Relaxed structures from a DFT study of interstitial H near the interface of amorphous HfO2 on amorphous InGaZn4O7

They can include metastable forms and reference structures, such as a clean host or a free molecule. Learned potentials proposed many of the starting structures, and made any amorphous part.

A periodic cell (Ga22HHf80In22O314Zn88, net moment 1 μB), relaxed in HSE06:
527
Lattice="11 11 0 -11 11 0 0 0 26.5684" pbc="T T T"
O -6.603 8.619 0.114
O 4.407 8.622 0.086
O -0.052 18.117 0.543
O 2.958 6.487 0.631
O -0.048 7.118 0.552
O 2.952 17.486 0.638
In 1.478 2.525 0.848
In 1.466 13.527 0.838
O -4.221 8.969 0.903
O 6.796 8.98 0.875
O -1.283 9.502 0.889
O -1.274 20.502 0.876
Zn 0.156 10.8 1.045
Zn 0.168 21.796 1.047
Zn -3.652 7.102 1.108
Zn -3.66 18.106 1.09
O -4.833 5.547 1.313
O -4.826 16.544 1.305
Zn -8.139 8.383 1.403
Zn 2.864 8.393 1.358
Zn -5.108 12.8 1.423
Zn 5.901 12.797 1.408
O 1.314 4.489 1.464
O -9.132 9.978 1.494
O 1.868 9.982 1.466
In 8 10.522 1.545
O -5.837 10.982 1.508
O 5.157 10.985 1.487
O 1.293 15.488 1.455
In -3.016 10.513 1.565
Zn 4.412 6.005 1.926
O -0.127 1.596 2.014
O -0.141 12.598 2.014
Zn 4.417 17.035 1.951
Zn -0.823 7.925 2.191
Zn -7.676 11.077 2.171
Zn 3.319 11.083 2.162
Zn -0.83 18.92 2.177
O -3.194 12.436 2.283
O 7.824 12.44 2.266
Zn 5.559 9.192 2.445
Zn -5.453 9.161 2.483
O -8.374 12.88 2.479
O 2.623 12.887 2.461
O -5.621 14.248 2.58
O 5.395 14.221 2.591
O -2.111 4.125 2.685
Zn -4.092 4.364 2.697
O -2.117 15.119 2.697
Zn -4.094 15.374 2.705
Ga -1.695 2.367 2.753
O -2.565 7.247 2.789
O -6.763 7.829 2.847
O 4.274 7.835 2.784
Ga -1.708 13.358 2.769
O -2.574 18.239 2.775
Zn 1.487 5.184 3.219
Zn 1.474 16.193 3.199
O 3.466 5.469 3.624
O -3.944 9.955 3.569
O 7.057 9.968 3.552
O 3.457 16.448 3.609
Zn 0.987 1.857 3.721
O 0.116 6.492 3.671
Zn 0.98 12.886 3.706
In -7.265 14.227 3.746
In 3.729 14.226 3.73
O 0.108 17.513 3.66
O -0.704 9.158 3.938
O -0.743 20.17 3.918
O -7.016 10.587 4.021
O 3.977 10.558 4
In -1.972 5.7 4.126
In -1.966 16.703 4.125
O 1.732 3.544 4.441
Zn -2.776 8.674 4.435
Zn 8.201 8.654 4.388
Zn -5.215 11.221 4.396
Zn 5.769 11.22 4.391
O 1.722 14.564 4.422
O -1.042 1.878 4.488
Ga 3.737 7.152 4.469
O -1.05 12.875 4.503
O -3.93 4.87 4.619
O 2.233 8.323 4.615
O -3.922 15.884 4.628
Ga 3.645 18.093 4.552
O 2.189 19.354 4.597
Zn -0.828 10.937 4.741
Zn 10.131 10.942 4.715
Ga 0.436 7.924 4.785
Ga 0.398 18.953 4.778
O -5.984 13.085 5.042
O 4.986 13.077 5.045
O -9.725 11.31 5.1
O 1.31 11.387 5.073
Ga -8.266 10.038 5.18
Ga 2.73 10.044 5.19
Zn -4.637 14.372 5.508
Zn 6.339 14.364 5.5
O -2.756 7.182 5.675
O -5.96 7.411 5.691
O 5.072 7.416 5.677
O -2.729 18.199 5.665
Zn 0.991 4.648 5.939
O -1.005 4.934 5.861
Zn 1.031 15.695 5.917
O -0.974 15.966 5.86
Zn -1.459 3.038 6.092
Zn -4.507 6.146 6.061
O -2.106 10.413 6.105
O 8.918 10.454 6.132
Zn -1.438 14.064 6.098
Zn -4.479 17.149 6.096
O 2.342 17.078 6.325
H 0.906 9.54 6.389
O -4.986 10.858 6.385
O 6.033 10.868 6.369
O 2.244 5.995 6.471
O 0.021 7.845 6.576
O 0.067 18.937 6.577
Ga 1.186 1.333 6.665
Ga 1.178 12.368 6.663
O -3.233 13.425 6.745
O 7.752 13.432 6.747
Zn -5.644 8.991 6.771
Zn 5.374 9.003 6.765
Zn -6.328 12.312 6.774
Zn 4.65 12.28 6.772
O 0.427 2.958 6.941
O -7.698 9.522 6.89
O 3.408 9.629 6.88
Ga -3.311 11.513 6.945
O 0.453 14.013 6.927
O -5.645 15.522 6.91
O 5.357 15.532 6.9
Ga 7.686 11.526 6.955
In -1.587 6.528 7.331
In -1.545 17.572 7.322
Zn -0.835 9.566 7.371
O -8.145 12.138 7.418
O 2.832 12.175 7.443
Zn -0.826 20.566 7.365
Zn 3.683 5.25 7.515
Zn 3.695 16.297 7.502
Zn 1.972 18.631 7.578
O 0.163 0.252 7.744
Zn 1.862 7.48 7.712
O 0.068 11.34 7.72
O -3.374 5.515 8.024
O -3.373 16.536 7.996
O -4.659 8.343 8.372
O 6.338 8.345 8.373
In -4.418 14.666 8.437
In 6.57 14.66 8.432
Ga 2.679 10.448 8.467
Ga -8.338 10.452 8.48
O -5.751 13.025 8.508
O 5.242 13.019 8.499
Zn 0.647 3.887 8.73
O -0.312 5.583 8.736
Zn 0.646 14.903 8.724
O -0.33 16.583 8.738
O -1.604 8.4 8.755
O 1.457 9.071 8.808
O -3.298 11.258 8.752
O 7.701 11.265 8.762
O -1.613 19.392 8.752
O 3.49 6.88 8.916
O 2.609 15.149 8.921
O 3.509 17.889 8.875
O 1.49 20.057 8.868
O 2.608 4.12 8.954
Zn -7.67 13.336 9.23
Zn 3.316 13.35 9.209
Ga 0.26 0.916 9.465
Zn 4.63 8.35 9.484
Zn -6.367 8.356 9.487
Ga 0.252 11.932 9.458
In -4.271 6.459 9.632
O 4.193 10.245 9.616
O -6.801 10.252 9.604
Zn -5.249 11.531 9.614
Zn 5.737 11.54 9.625
In -4.26 17.462 9.624
O -0.304 2.584 9.823
In -3.293 9.34 9.807
In 7.699 9.347 9.808
O 2.044 11.737 9.842
O -8.941 11.763 9.849
O -0.287 13.604 9.832
O -5.632 15.891 10.049
O 5.353 15.895 10.047
In -0.057 8.955 10.302
In -0.067 19.933 10.284
O -0.878 10.882 10.398
O 10.13 10.864 10.398
Zn -2.736 12.351 10.436
Zn 8.252 12.357 10.442
O -3.623 14.12 10.406
O 7.363 14.124 10.41
In 3.323 5.486 10.488
Ga -0.724 5.931 10.469
In 3.31 16.508 10.467
Ga -0.729 16.924 10.471
O -2.569 6.125 10.886
O -4.933 7.993 10.874
O 6.059 7.984 10.873
O -2.574 17.118 10.888
O 4.069 13.087 11.04
O 0.527 7.135 11.056
O -4.085 10.981 11.095
O 6.901 10.983 11.097
O -6.911 13.081 11.059
O 0.506 18.13 11.086
Zn -5.416 14.338 11.377
Zn 5.566 14.345 11.371
O -2.061 8.868 11.492
In -7.662 10.98 11.543
In 3.326 10.977 11.539
O -2.075 19.866 11.489
Zn -2.577 4.272 11.635
Zn -2.576 15.268 11.642
O -0.577 4.562 11.714
O -0.58 15.562 11.723
Zn -0.235 2.632 11.78
Zn -0.235 13.635 11.787
O -9.395 9.816 11.948
O 1.593 9.794 11.93
O 2.298 4.598 12.099
O 3.714 6.898 12.102
O 2.303 15.607 12.089
O 3.708 17.926 12.065
Zn 2.055 7.945 12.172
Zn -1.586 10.621 12.249
Zn 9.424 10.616 12.244
Zn 2.05 18.964 12.171
O -1.919 12.603 12.301
O 9.08 12.599 12.295
Zn -8.245 13.669 12.412
Zn 2.748 13.673 12.402
Zn -2.7 7.392 12.554
Ga 5.165 7.949 12.587
Ga -5.838 7.954 12.586
O -6.281 9.744 12.593
O 4.708 9.736 12.592
Zn -2.698 18.389 12.555
Zn -4.625 10.789 12.946
Zn 6.366 10.786 12.947
O 1.022 1.84 12.978
O 1.023 12.832 12.977
Zn 0.553 5.447 13.085
Zn 0.548 16.462 13.083
O -5.854 15.014 13.175
O 5.142 15.014 13.174
O -4.459 7.032 13.429
O 6.545 7.033 13.433
O -7.279 11.942 13.468
O 3.724 11.941 13.455
O -2.822 4.102 13.559
Zn 3.485 5.114 13.636
O -2.822 15.104 13.566
Zn 3.476 16.105 13.637
Zn -9.951 10.865 13.697
Zn 1.042 10.863 13.697
O 1.384 7.122 13.782
O -4.46 12.621 13.785
O 6.538 12.621 13.784
O 1.394 18.128 13.784
O -1.451 6.662 13.888
O -0.799 9.976 13.884
Ga -2.732 13.276 13.869
Ga 8.266 13.274 13.862
O -1.446 17.662 13.889
O -0.798 20.974 13.882
Zn -4.511 5.088 13.98
Zn -4.511 16.089 13.985
Zn -0.259 8.124 14.342
O -3.829 9.596 14.287
O 7.167 9.597 14.289
Zn -0.254 19.126 14.342
O 2.956 3.202 14.413
O 2.95 14.198 14.405
O -0.076 4.267 14.642
Zn -6.927 10.267 14.616
Zn 4.071 10.265 14.613
O -0.074 15.268 14.642
O -6.486 8.207 14.725
O 4.514 8.208 14.732
Hf -6.193 13.24 14.685
Hf 4.804 13.239 14.681
O -8.816 9.729 14.905
O 2.18 9.728 14.894
Hf 1.134 2.693 14.986
Hf 1.13 13.691 14.986
O -1.698 12.532 15.19
O 9.298 12.53 15.185
Hf -1.724 5.262 15.355
O 3.098 5.762 15.45
Hf 2.573 7.719 15.425
Hf -2.259 10.331 15.383
Hf 8.742 10.331 15.379
Hf -1.722 16.262 15.357
O 3.099 16.759 15.448
Hf 2.577 18.718 15.429
Hf -4.492 7.85 15.531
Hf 6.509 7.851 15.533
O -3.734 5.898 15.616
O -10.028 11.861 15.6
O 0.971 11.859 15.601
O -3.732 16.899 15.62
O -6.23 11.697 16.024
O 4.768 11.693 16.019
O -5.898 14.775 16.043
O 5.096 14.771 16.041
O -2.529 8.35 16.115
O -2.527 19.35 16.113
O -2.809 3.766 16.235
O 0.643 7.951 16.164
O -2.808 14.767 16.24
O 0.645 18.946 16.165
O -0.753 10 16.627
O -3.466 11.467 16.552
O 7.534 11.465 16.551
O -0.751 20.999 16.622
O 1.821 3.315 16.81
O 1.823 14.312 16.808
Hf -9.694 10.28 16.869
Hf 1.305 10.278 16.868
O -5.614 6.575 17.016
O 5.386 6.574 17.017
O -5.129 9.107 17.009
O 5.873 9.107 17.012
Hf 3.379 4.629 17.126
O -1.181 6.031 17.134
Hf 3.38 15.626 17.126
O -1.181 17.031 17.137
O -8.099 8.768 17.198
O 2.899 8.77 17.192
Hf -2.274 13.073 17.231
Hf 8.727 13.072 17.226
Hf -4.407 4.715 17.376
Hf -4.408 15.718 17.378
Hf -0.906 8.04 17.47
Hf -0.905 19.041 17.468
Hf -5.154 11.073 17.67
Hf 5.845 11.074 17.668
O -0.758 3.511 18.058
O -9.064 11.703 18.079
O 1.936 11.7 18.08
O -0.756 14.51 18.058
Hf -6.523 7.928 18.189
Hf 4.474 7.929 18.185
O -0.854 1.034 18.296
O 2.975 6.224 18.317
O -0.853 12.034 18.298
O -3.761 13.864 18.334
O 7.238 13.859 18.33
O 2.979 17.223 18.317
Hf 0.9 2.305 18.513
Hf 0.902 13.303 18.512
O -6.121 15.262 18.498
O 4.881 15.26 18.498
O 0.324 9.395 18.648
O 0.322 20.397 18.646
O -3.322 5.805 18.742
O -3.322 16.814 18.748
O -2.253 8.665 18.921
O -2.253 19.665 18.917
O -6.266 9.879 18.969
O 4.729 9.88 18.966
O -3.507 11.289 19.011
O 7.491 11.286 19.01
O 2.316 3.797 19.206
Hf -1.453 5.093 19.188
O -5.915 12.484 19.21
O 5.084 12.484 19.209
O 2.318 14.797 19.204
Hf -1.451 16.093 19.189
O 0.304 6.862 19.339
O 0.31 17.865 19.339
Hf -1.643 10.604 19.57
Hf 9.356 10.604 19.568
O -5.363 7.426 19.836
O 5.631 7.422 19.83
Hf 1.848 5.675 20.077
Hf -6.821 14.223 20.085
Hf 4.18 14.222 20.086
Hf 1.851 16.675 20.076
Hf -3.339 7.687 20.298
Hf 7.659 7.675 20.284
Hf -3.8 12.979 20.32
Hf 7.201 12.98 20.315
O -2.354 3.625 20.375
Hf 1.062 8.759 20.372
O -2.354 14.627 20.376
Hf 1.064 19.76 20.369
O 0.624 1.993 20.516
O 0.626 12.992 20.516
O 2.754 7.564 20.617
O -8.607 10.302 20.569
O 2.392 10.298 20.573
Hf -6.651 10.965 20.556
Hf 4.349 10.964 20.556
O 2.758 18.566 20.618
O -0.06 4.67 20.726
O -0.057 15.669 20.723
O -2.022 12.117 20.846
O 8.978 12.116 20.845
O -2.017 6.396 20.924
O -2.011 17.397 20.92
O -0.127 10.332 21.054
O -5.111 14.408 21.103
O 5.891 14.407 21.103
O -0.126 21.333 21.05
O 3.56 4.982 21.186
O -7.676 12.659 21.177
O 3.324 12.657 21.178
O 3.563 15.983 21.185
O -2.65 9.509 21.287
O 8.349 9.509 21.283
O -4.847 11.511 21.428
O 6.154 11.511 21.425
Hf -0.993 2.729 21.568
Hf -0.991 13.728 21.566
Hf -6.31 7.385 21.669
Hf 4.689 7.382 21.664
Hf -9.425 11.708 21.835
Hf 1.574 11.705 21.836
O -6.289 9.441 21.894
O 4.717 9.437 21.887
O -0.051 7.981 22.068
O 6.713 7.972 22.146
O -0.047 18.982 22.064
O -4.291 7.981 22.16
O 1.398 5.94 22.309
O 1.401 16.941 22.306
Hf -0.775 16.886 22.449
Hf -0.778 5.886 22.452
O -5.263 5.884 22.64
O 5.733 5.882 22.64
Hf -4.408 10.035 22.715
Hf 6.605 10.027 22.697
O -3.158 13.528 22.659
O 7.846 13.532 22.658
Hf -1.117 9.859 22.85
Hf -1.114 20.859 22.845
O -0.159 1.154 22.942
O -0.162 12.155 22.939
O 1.732 3.258 22.97
O -9.378 9.724 23.007
O 1.618 9.723 23.013
O 1.735 14.262 22.966
Hf -4.463 15.067 22.96
Hf 6.537 15.07 22.959
Hf 2.951 4.681 23.134
Hf 2.954 15.685 23.135
O -0.703 3.94 23.191
O -0.702 14.94 23.186
O -2.726 5.492 23.425
O 3.557 7.282 23.351
O -2.727 16.488 23.418
O 3.56 18.279 23.354
Hf 1.527 7.707 23.463
O 8.284 10.883 23.549
Hf 1.531 18.709 23.459
O -2.719 10.884 23.553
O -6.382 14.484 23.626
O 4.619 14.487 23.623
O -2.169 8.273 23.793
O -8.64 11.994 23.777
O 2.35 11.996 23.779
O -2.166 19.27 23.782
Hf -3.888 7.076 24.095
Hf -3.885 18.074 24.085
O -5.271 11.593 24.228
O 5.73 11.6 24.225
Hf 0.539 2.468 24.488
O -0.043 6.722 24.48
O -4.945 8.89 24.495
O 6.067 8.893 24.477
Hf 0.541 13.469 24.482
O -0.04 17.722 24.474
Hf -3.245 12.506 24.641
Hf 7.756 12.51 24.631
O -0.224 9.67 24.744
O -0.22 20.669 24.736
O 2.455 5.682 24.85
Hf -6.942 12.885 24.847
Hf 4.055 12.889 24.844
Zn -1.862 4.14 24.883
Zn -1.861 15.138 24.879
O 2.458 16.684 24.852
Hf -9.161 10.436 24.993
Hf 1.837 10.436 24.999
O -3.819 14.577 24.951
O 7.178 14.579 24.951
O -1.46 2.105 25.095
O -1.461 13.103 25.093
O -5.404 6.123 25.249
O 5.601 6.12 25.244
O 2.145 8.413 25.278
O 2.149 19.417 25.273
Hf 3.913 7.161 25.443
Hf -7.091 7.166 25.457
O 2.399 2.904 25.594
Hf -1.151 8.098 25.646
O 2.396 13.908 25.588
Hf -1.15 19.097 25.637
O -0.01 4.108 25.736
O -7.334 11.026 25.745
O 3.667 11.027 25.734
O -0.012 15.109 25.727
O -2.807 6.994 25.909
O -2.805 17.99 25.898
O 0.82 0.886 26.044
Hf 5.568 10.194 26.029
O 0.815 11.89 26.044
Hf -5.438 10.187 26.053
Zn -5.086 15.4 26.248
Zn 5.907 15.405 26.25
O -3.71 11.381 26.302
O 7.289 11.394 26.294
Hf 1.09 5.646 26.394
O -5.885 13.602 26.365
O 5.107 13.609 26.362
Hf 1.088 16.647 26.388
